Relaxed crystal structures

Na2CoN (P-3m1), relaxed in r2SCAN:
{"group": "P-3m1", "cell": {"a": 4.542, "c": 3.514}, "sites": [["Na", "2d", "1/3", "2/3", 0.3578], ["Co", "1a", 0, 0, 0], ["N", "1b", 0, 0, 0.5]]}

K2CoN (I4/mcm), relaxed in r2SCAN:
{"group": "I4/mcm", "cell": {"a": 7.916, "c": 7.001}, "sites": [["K", "8h", 0.1984, 0.6984, 0], ["Co", "4a", 0, 0, 0.25], ["N", "4c", 0, 0, 0]]}

Ba2CoN (I4/mcm), relaxed in PBEsol:
{"group": "I4/mcm", "cell": {"a": 7.814, "c": 6.967}, "sites": [["Ba", "8h", 0.197, 0.697, 0], ["Co", "4a", 0, 0, 0.25], ["N", "4c", 0, 0, 0]]}

Ba2CoN (I4/mcm), relaxed in r2SCAN:
{"group": "I4/mcm", "cell": {"a": 8.007, "c": 7.096}, "sites": [["Ba", "8h", 0.2043, 0.7043, 0], ["Co", "4a", 0, 0, 0.25], ["N", "4c", 0, 0, 0]]}

Sr2CoN (I4/mcm), relaxed in PBEsol:
{"group": "I4/mcm", "cell": {"a": 7.386, "c": 6.963}, "sites": [["Sr", "8h", 0.1951, 0.6951, 0], ["Co", "4a", 0, 0, 0.25], ["N", "4c", 0, 0, 0]]}

Ba2FeN (I4/mcm), relaxed in r2SCAN:
{"group": "I4/mcm", "cell": {"a": 8.08, "c": 7.303}, "sites": [["Ba", "8h", 0.2031, 0.7031, 0], ["Fe", "4a", 0, 0, 0.25], ["N", "4c", 0, 0, 0]]}

Cs2CoN (I4/mcm), relaxed in r2SCAN:
{"group": "I4/mcm", "cell": {"a": 9.081, "c": 7.019}, "sites": [["Cs", "8h", 0.1956, 0.6956, 0], ["Co", "4a", 0, 0, 0.25], ["N", "4c", 0, 0, 0]]}

Li2NiN (Cmcm), relaxed in PBEsol:
{"group": "Cmcm", "cell": {"a": 6.772, "b": 5.032, "c": 4.784}, "sites": [["Li", "8g", 0.3257, 0.1044, 0.25], ["Ni", "4a", 0, 0, 0], ["N", "4c", 0, 0.2672, 0.25]]}

Li2CoN (Immm), relaxed in PBEsol:
{"group": "Immm", "cell": {"a": 7.897, "b": 3.213, "c": 3.434}, "sites": [["Li", "4e", 0.3449, 0, 0], ["Co", "2a", 0, 0, 0], ["N", "2c", 0.5, 0.5, 0]]}

Li2CoN (Immm), relaxed in r2SCAN:
{"group": "Immm", "cell": {"a": 7.789, "b": 3.403, "c": 3.503}, "sites": [["Li", "4e", 0.3497, 0, 0], ["Co", "2a", 0, 0, 0], ["N", "2c", 0.5, 0.5, 0]]}
